Relaxed point defects in CsAlTeO4 (Pna21)

Each is one defect in a periodic cell, named by the atoms that it adds and removes. Nearby atoms may have rearranged, and its site needn't be the most stable one. Unless it was free, the lattice is the bulk crystal's, which may come from another functional.

One O vacancy (Al12Cs12O47Te12), relaxed in r2SCAN:
83
Lattice="8.2623 0 -5.8608 0 -11.6487 -5.8608 -16.5246 -11.6487 -11.7216" pbc="T T T"
Cs -11.69 -22.139 -19.586
Cs -7.532 -18.686 -19.638
O -4.579 -17.214 -19.005
O -13.202 -19.837 -18.107
O -10.601 -18.665 -17.913
Al -12.362 -18.288 -17.765
O -14.66 -22.231 -17.747
Al -4.183 -18.309 -17.738
Te -9.833 -19.905 -16.719
Te -13.857 -20.881 -16.61
Cs -8.581 -16.082 -16.623
Cs -0.345 -16.119 -16.625
Cs -4.544 -12.998 -16.626
O -8.215 -19.079 -16.498
O -12.637 -17.989 -16.079
O -4.469 -18.018 -16.058
O -8.546 -11.151 -15.943
O -5.72 -15.636 -15.176
O -1.593 -13.52 -15.163
O -13.957 -15.66 -15.132
O -9.829 -13.504 -15.103
O -2.89 -15.891 -14.982
O 1.266 -13.271 -14.961
O -11.104 -15.87 -14.949
O -6.967 -13.268 -14.881
Al -12.616 -16.822 -14.817
Al -4.414 -16.826 -14.828
Al -0.27 -12.363 -14.768
Al -8.498 -12.351 -14.725
Te 1.772 -14.666 -13.785
Te -2.384 -14.523 -13.784
O -8.079 -15.609 -13.678
Te -14.72 -14.679 -13.714
Te -6.474 -14.685 -13.734
Te -10.606 -14.518 -13.724
O -3.962 -13.553 -13.708
O -16.327 -15.591 -13.649
O -12.198 -13.572 -13.637
O 4.299 -13.555 -13.642
Cs -3.438 -10.49 -13.638
O -0.518 -12.055 -13.072
O -8.747 -12.034 -13.034
O -9.32 -9.45 -12.218
O -1.087 -9.487 -12.164
O -5.169 -8.129 -12.225
O 1.63 -10.46 -12.036
O -6.602 -10.438 -11.954
O -2.456 -7.149 -12.006
Al -8.329 -10.905 -11.804
Al -0.084 -10.943 -11.822
Te 2.448 -9.266 -10.822
Te -5.731 -9.221 -10.795
Te -1.633 -8.332 -10.776
Cs -4.425 -13.099 -10.745
O 4.062 -10.131 -10.673
O -4.151 -10.143 -10.611
O -0.046 -7.434 -10.573
O 3.927 -6.327 -10.229
O -0.282 -11.179 -10.117
O -8.638 -11.137 -10.112
O 2.572 -4.009 -9.312
O -1.565 -13.439 -9.168
Al 3.929 -5.155 -8.976
Al -0.199 -12.317 -8.83
O 0.18 -3.958 -7.875
Cs -3.271 -10.423 -7.754
Cs -7.662 -7.026 -7.773
Te 5.89 -2.85 -7.844
Cs 0.824 -7.045 -7.702
O 3.706 -5.553 -7.301
O -4.672 -5.536 -7.29
O -0.389 -11.917 -7.159
O -2.625 -7.351 -6.38
O -0.768 -9.312 -6.263
O -5.351 -8.066 -6.331
Al -4.25 -6.67 -6.061
Al 0.088 -10.848 -5.884
Te -1.648 -8.206 -5.006
Cs -0.291 -4.128 -4.917
Cs 3.8 -1.457 -4.883
O -0.348 -6.949 -4.787
O -2.845 -4.165 -3.249
O 1.305 -1.628 -3.16
